Relaxed surfaces of HfTa2Bi (Cmcm)

Miller indices refer to the conventional cell with roughly a = 3.6 Å, b = 20.2 Å, c = 4.6 Å. A slab's termination, or an adsorbate's site, needn't be the most stable one. Unless it was free, the lattice is the bulk crystal's, which may come from another functional.

A (010) slab (4 Bi, 4 Hf and 8 Ta atoms), relaxed in r2SCAN:
16
Lattice="3.6038 0 0 0 4.688 0 0 0 32.0126" pbc="T T F"
Bi 1.802 3.516 7.629
Hf 0 1.172 7.784
Ta 1.802 1.172 9.937
Ta 0 3.516 10.109
Ta 0 1.172 12.06
Ta 1.802 3.516 12.294
Bi 1.802 1.172 14.377
Hf 0 3.516 14.657
Hf 1.802 1.172 17.356
Bi 0 3.516 17.635
Ta 0 1.172 19.719
Ta 1.802 3.516 19.953
Ta 1.802 1.172 21.904
Ta 0 3.516 22.075
Hf 1.802 3.516 24.229
Bi 0 1.172 24.383
